Relaxed surfaces of TiHf2O6 (Pbca)

Miller indices refer to the conventional cell with roughly a = 10.0 Å, b = 15.1 Å, c = 5.3 Å. A slab's termination, or an adsorbate's site, needn't be the most stable one. Unless it was free, the lattice is the bulk crystal's, which may come from another functional.

A (100) slab (32 Hf, 96 O and 16 Ti atoms), relaxed in r2SCAN:
144
Lattice="5.2022 0 0 0 15.2016 0 0 0 34.2722" pbc="T T F"
O 2.079 11.005 7.434
O 4.68 11.797 7.434
O 4.936 0.83 7.59
O 2.335 6.771 7.59
O 2.406 1.508 7.667
O 5.007 6.093 7.667
Hf 3.652 10.445 8.436
Hf 1.051 12.357 8.436
Ti 3.457 0.371 8.54
Ti 0.856 7.23 8.54
Hf 0.785 2.09 8.706
Hf 3.386 5.51 8.706
O 0.027 8.949 8.845
O 2.628 13.854 8.845
O 2.134 3.83 9.378
O 4.735 3.771 9.378
O 2.547 8.865 9.59
O 5.148 13.937 9.59
O 2.299 11.42 9.91
O 4.9 11.383 9.91
O 4.525 1.261 10.01
O 1.924 6.34 10.01
O 1.919 1.092 10.105
O 4.52 6.509 10.105
Hf 0.99 9.854 10.62
Hf 3.591 12.948 10.62
Hf 3.336 2.751 10.824
Hf 0.735 4.85 10.824
Ti 3.312 7.815 10.984
Ti 0.711 14.987 10.984
O 4.397 9.153 11.634
O 1.796 13.65 11.634
O 1.639 3.38 11.877
O 4.24 4.221 11.877
O 1.724 8.41 11.931
O 4.326 14.393 11.931
O 0.917 10.956 12.39
O 3.518 11.847 12.39
O 0.709 0.896 12.557
O 3.41 1.612 12.584
O 0.809 5.989 12.584
O 3.31 6.705 12.557
Hf 4.38 10.302 13.418
Hf 1.779 12.5 13.418
Ti 4.358 0.248 13.552
Ti 1.757 7.353 13.552
Hf 1.726 2.283 13.65
Hf 4.328 5.318 13.65
O 3.027 8.848 14.264
O 0.426 13.955 14.264
O 0.421 8.773 14.376
O 3.023 14.029 14.376
O 0.395 3.776 14.46
O 2.996 3.824 14.46
O 0.433 11.381 14.809
O 3.034 11.421 14.809
O 0.432 1.176 15.006
O 3.039 1.251 14.995
O 0.438 6.35 14.995
O 3.033 6.425 15.006
Hf 1.768 9.877 15.637
Hf 4.369 12.926 15.637
Hf 4.336 2.713 15.847
Hf 1.735 4.888 15.847
Ti 4.411 7.803 15.82
Ti 1.81 14.999 15.82
O 3.523 9.224 16.672
O 0.921 13.578 16.672
O 0.846 8.413 16.828
O 3.447 14.389 16.828
O 0.852 3.365 16.894
O 3.453 4.236 16.894
O 1.755 0.812 17.444
O 4.356 6.789 17.444
O 1.749 10.966 17.379
O 4.35 11.837 17.379
O 4.281 1.623 17.6
O 1.68 5.978 17.6
Hf 3.467 10.314 18.426
Hf 0.866 12.489 18.426
Ti 3.392 0.203 18.453
Ti 0.791 7.398 18.453
Hf 0.833 2.276 18.636
Hf 3.434 5.325 18.636
O 2.17 8.777 19.266
O 4.764 8.852 19.277
O 2.163 13.951 19.277
O 4.771 14.026 19.266
O 2.168 3.78 19.463
O 4.769 3.82 19.463
O 2.206 11.377 19.812
O 4.807 11.425 19.812
O 2.18 1.172 19.896
O 4.781 6.429 19.896
O 4.777 1.247 20.008
O 2.176 6.354 20.008
Hf 0.875 9.883 20.622
Hf 3.476 12.919 20.622
Ti 3.445 7.849 20.721
Ti 0.844 14.953 20.721
Hf 3.424 2.702 20.855
Hf 0.822 4.899 20.855
O 1.892 8.496 21.715
O 4.394 9.212 21.688
O 1.793 13.59 21.688
O 4.493 14.306 21.715
O 1.684 3.355 21.883
O 4.285 4.246 21.883
O 0.877 0.809 22.341
O 3.478 6.792 22.341
O 0.962 10.981 22.395
O 3.563 11.822 22.395
O 3.406 1.552 22.638
O 0.805 6.049 22.638
Ti 4.491 0.215 23.288
Ti 1.89 7.386 23.288
Hf 4.468 10.352 23.448
Hf 1.866 12.451 23.448
Hf 1.611 2.254 23.652
Hf 4.212 5.347 23.652
O 0.682 8.692 24.167
O 3.283 14.11 24.167
O 3.278 8.862 24.262
O 0.677 13.941 24.262
O 0.303 3.819 24.362
O 2.904 3.782 24.362
O 0.054 1.264 24.682
O 2.655 6.336 24.682
O 0.467 11.431 24.894
O 3.068 11.372 24.894
O 2.575 1.348 25.427
O 5.176 6.253 25.427
Hf 1.816 9.691 25.566
Hf 4.418 13.111 25.566
Ti 4.346 7.971 25.733
Ti 1.745 14.831 25.733
Hf 4.151 2.845 25.836
Hf 1.55 4.756 25.836
O 0.195 9.108 26.606
O 2.796 13.694 26.606
O 2.867 8.431 26.682
O 0.266 14.371 26.682
O 0.522 3.404 26.838
O 3.123 4.196 26.838

A (010) slab (16 Hf, 48 O and 8 Ti atoms), relaxed in r2SCAN with the first 32 atoms held:
72
Lattice="5.2022 0 0 0 9.9273 0 0 0 30.2702" pbc="T T F"
O 4.327 4.663 12.092
O 3.476 9.627 12.092
O 4.78 2.245 12.526
O 3.023 7.209 12.526
O 2.179 2.245 12.567
O 0.422 7.209 12.567
O 1.726 4.663 13.001
O 0.875 9.627 13.001
Hf 3.46 3.625 13.639
Hf 4.344 8.588 13.639
Hf 0.839 1.439 14.075
Hf 1.762 6.402 14.075
O 4.271 0.433 14.719
O 3.533 5.397 14.719
O 4.775 2.827 15.101
O 3.028 7.79 15.101
O 2.167 2.752 15.169
O 0.434 7.716 15.169
O 1.75 0.291 15.544
O 0.851 5.255 15.544
Ti 3.385 1.328 16.146
Ti 4.419 6.292 16.146
Ti 0.783 3.635 16.548
Ti 1.818 8.599 16.548
O 4.351 4.672 17.15
O 3.452 9.636 17.15
O 4.768 2.211 17.524
O 3.036 7.175 17.524
O 2.174 2.137 17.593
O 0.427 7.101 17.593
O 1.67 4.53 17.975
O 0.931 9.494 17.975
O 4.304 2.899 7.503
O 1.2 0.77 7.654
O 1.766 4.63 7.861
O 1.255 7.678 7.877
Ti 0.289 2.046 8.562
Ti 3.151 3.764 8.631
Ti 0.836 9.253 8.762
Ti 1.831 6.247 8.896
O 4.564 0.567 9.323
O 3.644 5.394 9.259
O 1.924 2.712 9.801
O 2.783 7.444 10.048
O 1.918 0.095 10.114
O 4.501 2.939 10.059
O 0.185 8.076 10.205
O 0.9 5.42 10.319
Hf 3.376 1.347 10.925
Hf 4.339 6.464 10.965
Hf 0.792 3.647 11.474
Hf 1.75 8.506 11.526
Hf 3.406 3.494 18.613
Hf 4.357 8.516 18.638
Hf 1.717 6.328 19.031
Hf 0.782 1.314 19.067
O 4.214 0.344 19.616
O 3.489 5.244 19.717
O 2.105 2.691 20.007
O 2.945 7.788 19.985
O 4.739 2.648 20.38
O 0.345 7.62 20.369
O 0.996 5.231 20.549
O 1.537 0.329 20.707
Hf 3.213 1.354 21.314
Hf 4.294 6.101 21.304
Hf 0.904 3.587 21.612
Hf 2.032 8.429 21.616
O 3.426 9.606 22.337
O 2.793 6.808 22.408
O 4.713 4.623 22.527
O 2.255 2.53 22.586

A (110) slab (32 Hf, 96 O and 16 Ti atoms), relaxed in r2SCAN with the first 84 atoms held:
144
Lattice="5.2022 0 0 0 18.156 0 0 0 33.3647" pbc="T T F"
Hf 3.46 9.677 12.003
O 4.327 11.541 12.026
O 2.167 7.919 12.109
O 4.775 8.017 12.134
Hf 1.762 0.179 12.158
O 4.327 2.791 12.529
O 1.726 10.779 12.524
O 2.174 5.553 12.919
O 4.768 5.651 12.944
Hf 4.363 13.391 12.895
O 1.726 2.029 13.026
Hf 0.859 3.893 13.05
O 3.533 0.19 13.351
O 3.036 15.025 13.397
Ti 4.419 16.662 13.382
O 0.427 15.008 13.496
Ti 0.783 7.247 13.602
O 0.851 17.733 13.922
O 3.533 9.742 14.077
Hf 3.46 2.063 14.245
O 0.851 8.973 14.409
O 0.422 12.535 14.417
O 3.023 12.569 14.395
Hf 3.44 5.453 14.642
Hf 1.762 10.831 14.567
O 2.179 3.715 14.814
O 4.78 3.75 14.791
O 4.351 7.311 14.8
Hf 1.743 14.221 14.964
O 1.67 6.542 15.132
O 4.351 16.707 15.287
Ti 4.419 9.037 15.607
O 4.775 1.276 15.712
O 2.167 1.259 15.812
Ti 0.783 17.778 15.827
O 1.67 16.094 15.857
Hf 4.344 12.391 16.159
O 3.476 14.255 16.182
Hf 0.839 2.893 16.314
O 0.434 10.633 16.265
O 3.028 10.731 16.29
O 3.476 5.505 16.685
O 0.875 13.493 16.68
O 0.427 8.267 17.075
O 3.036 8.365 17.1
Hf 3.44 16.105 17.051
O 0.875 4.743 17.182
Hf 1.743 6.607 17.206
Ti 3.385 1.22 17.538
O 4.271 2.904 17.507
O 4.768 17.739 17.553
O 2.174 17.722 17.652
Ti 1.818 9.961 17.758
O 1.75 2.291 18.078
O 4.271 12.456 18.233
Hf 4.344 4.777 18.401
O 1.75 11.687 18.565
O 2.179 15.249 18.573
O 4.78 15.283 18.551
Hf 0.839 13.545 18.723
Hf 4.363 8.167 18.798
O 3.023 6.464 18.947
O 0.422 6.429 18.97
O 3.452 10.025 18.955
Hf 0.859 16.935 19.12
O 0.931 9.256 19.288
O 3.452 1.265 19.443
Ti 3.385 11.751 19.763
O 3.028 3.99 19.868
O 0.931 0.652 20.013
Ti 1.818 2.336 19.982
O 0.434 3.973 19.968
Hf 3.46 15.105 20.315
O 4.327 16.969 20.338
O 2.167 13.347 20.421
O 4.775 13.445 20.446
Hf 1.762 5.607 20.47
O 4.327 8.219 20.841
O 1.726 16.207 20.836
Hf 4.363 0.663 21.207
O 2.174 10.981 21.231
O 1.726 7.457 21.338
O 4.768 11.079 21.256
Hf 0.859 9.321 21.362
O 2.231 14.683 7.561
Hf 1.116 16.146 8.239
O 0.137 18.053 8.333
O 2.556 17.578 8.653
O 0.43 3.009 8.838
O 2.877 2.938 8.899
Hf 1.584 1.274 9.02
O 4.493 15.623 9.008
Ti 2.872 14.025 9.213
O 2.004 12.487 9.371
Ti 1.797 4.444 9.621
O 1.706 6.3 9.833
O 1.686 15.282 9.907
O 4.303 6.99 9.991
Hf 4.168 17.423 9.995
O 2.16 9.722 10.301
O 4.864 9.817 10.322
Hf 4.308 2.783 10.422
Hf 0.822 8.131 10.478
O 0.405 0.971 10.648
O 3.016 1.038 10.57
O 3.365 4.587 10.681
Hf 0.936 11.358 10.798
O 0.824 3.937 11.039
O 3.373 14.043 11.152
Ti 3.486 6.409 11.423
O 0.368 16.74 11.64
O 2.991 16.73 11.599
O 0.886 13.394 11.672
Ti 1.785 15.037 11.823
Ti 4.386 3.961 21.541
O 2.969 2.259 21.724
O 3.487 5.605 21.693
O 0.39 2.268 21.765
Ti 0.884 12.589 21.942
O 0.772 4.955 22.212
O 3.425 15.061 22.326
Hf 3.537 7.64 22.566
O 0.764 14.412 22.684
O 3.007 18.027 22.717
O 0.414 17.96 22.794
Hf 3.423 10.867 22.887
Hf 1.707 16.215 22.943
O 2.263 9.181 23.043
O 4.761 9.276 23.064
Hf 1.567 1.575 23.369
O 1.702 12.008 23.374
O 4.288 3.717 23.458
O 4.307 12.698 23.531
Ti 4.398 14.554 23.744
O 4.605 6.511 23.994
Ti 0.271 4.973 24.151
Hf 4.185 17.724 24.345
O 1.892 3.376 24.356
O 3.031 15.989 24.526
O 0.275 16.06 24.466
O 5.157 1.42 24.711
O 2.738 0.945 25.032
Hf 3.717 2.853 25.126
O 4.832 4.315 25.803

A (120) slab (32 Hf, 96 O and 16 Ti atoms), relaxed in r2SCAN:
144
Lattice="5.2022 0 0 0 25.0059 0 0 0 26.963" pbc="T T F"
O 3.693 17.974 7.332
O 0.283 5.359 7.532
O 0.371 9.102 7.52
O 3.782 14.845 7.499
O 1.771 21.427 7.475
O 2.76 6.345 7.821
Hf 2.743 19.756 7.79
Hf 0.924 7.261 7.971
Ti 3.713 16.442 8.275
O 1.241 18.71 8.304
O 2.021 2.501 8.55
Hf 4.532 13.174 8.488
O 1.016 14.188 8.547
O 4.705 2.662 8.567
Ti 0.679 4.009 8.619
O 3.282 11.419 8.882
O 0.43 23.849 8.858
O 2.964 23.887 8.873
Hf 1.736 0.511 8.989
O 0.563 11.555 9.073
Hf 4.634 9.839 9.157
O 4.621 7.612 9.32
Hf 1.749 22.269 9.306
O 3.286 20.664 9.425
Ti 3.342 6.342 9.522
O 2.435 16.437 9.632
O 1.909 7.643 9.677
O 4.959 16.82 9.728
O 2.011 4.631 10.011
Ti 0.65 18.67 10.03
O 0.617 20.574 10.005
Hf 3.405 2.994 10.071
O 4.642 4.735 10.061
O 3.259 0.93 10.232
O 4.251 14.019 10.194
Hf 0.967 15.045 10.312
Hf 4.342 24.191 10.45
Hf 1.993 11.324 10.546
O 0.69 0.619 10.622
O 0.662 9.689 10.806
O 3.253 9.606 10.857
O 1.742 13.305 11.036
O 4.268 18.939 10.987
O 3.119 22.55 11.06
Ti 4.339 20.972 11.152
O 0.463 22.662 11.262
Hf 3.491 17.076 11.412
O 1.737 18.334 11.436
O 3.222 6.804 11.5
Ti 1.851 8.167 11.551
O 4.751 2.784 11.844
Hf 0.812 4.552 11.83
O 3.702 11.838 11.771
O 2.146 2.8 11.864
O 0.757 6.605 11.907
O 4.8 15.531 12.049
O 2.196 15.559 12.08
Hf 3.473 13.805 12.158
Ti 4.487 10.292 12.538
Hf 0.864 1.204 12.581
O 4.377 24.908 12.555
O 0.951 11.336 12.709
O 0.3 20.548 12.723
O 2.934 20.763 12.775
Ti 1.753 22.508 12.834
O 1.839 24.402 12.915
O 4.409 4.938 13.091
O 0.428 8.702 13.141
O 3.003 8.701 13.14
Hf 4.334 7 13.173
O 3.405 17.784 13.325
Hf 1.744 19.09 13.442
Hf 3.458 3.197 13.521
O 1.797 4.504 13.638
O 2.199 13.587 13.823
O 4.774 13.585 13.822
Hf 0.868 15.288 13.79
O 0.794 17.35 13.872
O 3.363 22.892 14.048
Ti 3.45 24.785 14.129
O 2.268 1.525 14.188
O 4.902 1.74 14.24
O 4.251 10.952 14.254
Ti 0.715 11.996 14.425
Hf 4.338 21.084 14.382
O 0.825 22.386 14.408
Hf 1.729 8.483 14.805
O 3.006 6.729 14.883
O 0.402 6.757 14.914
O 4.446 15.683 15.056
Hf 4.39 17.736 15.133
O 0.451 19.504 15.119
O 3.056 19.488 15.099
O 1.5 10.45 15.192
Ti 3.351 14.121 15.412
O 3.465 3.954 15.527
O 1.98 15.484 15.463
Hf 1.711 5.212 15.551
O 4.74 24.631 15.701
Ti 0.863 1.316 15.811
O 3.46 8.982 15.927
O 2.083 24.744 15.903
O 0.935 3.349 15.975
O 1.95 12.681 16.106
O 4.541 12.598 16.157
O 4.512 21.668 16.341
Hf 3.21 10.964 16.417
Hf 0.86 23.103 16.513
Hf 4.235 7.243 16.651
O 1.943 21.358 16.731
O 0.951 8.269 16.769
Ti 4.552 3.618 16.933
O 0.561 17.553 16.902
Hf 1.797 19.294 16.892
O 4.585 1.714 16.958
O 3.191 17.657 16.952
O 0.243 5.467 17.235
O 2.767 5.85 17.331
O 3.293 14.645 17.286
Ti 1.86 15.945 17.441
O 1.917 1.623 17.538
O 0.581 14.675 17.643
Hf 3.453 0.018 17.657
Hf 0.569 12.449 17.806
O 4.639 10.732 17.89
Hf 3.467 21.777 17.974
O 1.92 10.868 18.081
O 2.238 23.406 18.09
O 4.773 23.445 18.105
Ti 4.524 18.279 18.344
O 4.186 8.099 18.416
O 0.497 19.626 18.396
O 3.181 19.787 18.413
Hf 0.67 9.114 18.475
O 3.961 3.578 18.659
Ti 1.489 5.846 18.688
Hf 4.278 15.027 18.992
O 2.442 15.942 19.142
Hf 2.46 2.532 19.173
O 4.832 13.186 19.443
O 4.919 16.929 19.431
O 3.431 0.86 19.488
O 1.42 7.442 19.464
O 1.509 4.313 19.631
